Relaxed structures: Fm-3m Co2FeGa(110) on Fm-3m Au(110)

1 cell of Co2FeGa(110) on 2 of Au(110), with [1-10] along [001]; the film is strained by +2.9% and +2.9% in the plane and −3.1% along its normal. The learned potential PET-MAD placed the film on the substrate, for up to three pairs of terminations. DFT then relaxed up to 6 Å on each side of the interface, with the rest of the substrate held and the rest of the film rigid, and the same atoms of each slab alone.

The interface (16 Au, 12 Co, 6 Fe and 6 Ga atoms), relaxed in r2SCAN+rVV10:
40
Lattice="0 4.1116 0 -5.8147 0 0 0 0 35.84" pbc="T T F"
Au -4.355 2.052 7.008
Au -1.448 2.052 7.008
Au -5.81 4.108 8.267
Au -2.903 4.108 8.267
Au -4.357 2.054 9.851
Au -1.45 2.054 9.851
Au -5.813 0.001 11.265
Au -2.906 0.001 11.265
Au -4.356 2.053 12.73
Au -1.451 2.053 12.73
Au -5.809 4.108 14.167
Au -2.902 4.109 14.172
Au -4.347 2.057 15.655
Au -1.454 2.057 15.655
Au -5.807 0.049 17.031
Au -2.9 4.084 17.058
Ga -5.807 1.821 19.063
Fe -2.899 1.82 19.134
Co -4.362 3.851 19.156
Co -1.438 3.851 19.156
Co -4.349 1.801 21.05
Co -1.45 1.801 21.05
Fe -5.807 3.859 21.093
Ga -2.899 3.858 21.105
Ga -5.807 1.804 23.042
Co -4.358 3.86 23.047
Co -1.441 3.86 23.047
Fe -2.899 1.805 23.05
Co -4.353 1.804 25.016
Co -1.446 1.804 25.016
Fe -5.807 3.86 25.016
Ga -2.899 3.86 25.016
Ga -5.807 1.804 26.952
Fe -2.899 1.804 26.952
Co -4.353 3.86 26.952
Co -1.446 3.86 26.952
Co -4.353 1.804 28.888
Co -1.446 1.804 28.888
Fe -5.807 3.86 28.888
Ga -2.899 3.86 28.888

The strained slab of Fm-3m Co2FeGa(110) alone (12 Co, 6 Fe and 6 Ga atoms), relaxed in r2SCAN+rVV10:
24
Lattice="0 4.1116 0 -5.8147 0 0 0 0 23.04" pbc="T T F"
Ga -5.805 1.795 6.545
Co -4.378 3.851 6.577
Co -1.417 3.851 6.577
Fe -2.897 1.795 6.686
Co -4.345 1.795 8.537
Co -1.45 1.795 8.537
Fe -5.805 3.851 8.546
Ga -2.897 3.851 8.556
Ga -5.805 1.795 10.518
Fe -2.897 1.795 10.531
Co -4.356 3.851 10.513
Co -1.438 3.851 10.513
Co -4.351 1.794 12.488
Co -1.444 1.794 12.488
Fe -5.805 3.85 12.488
Ga -2.897 3.85 12.488
Ga -5.805 1.794 14.424
Fe -2.897 1.794 14.424
Co -4.351 3.85 14.424
Co -1.444 3.85 14.424
Co -4.351 1.794 16.359
Co -1.444 1.794 16.359
Fe -5.805 3.85 16.359
Ga -2.897 3.85 16.359
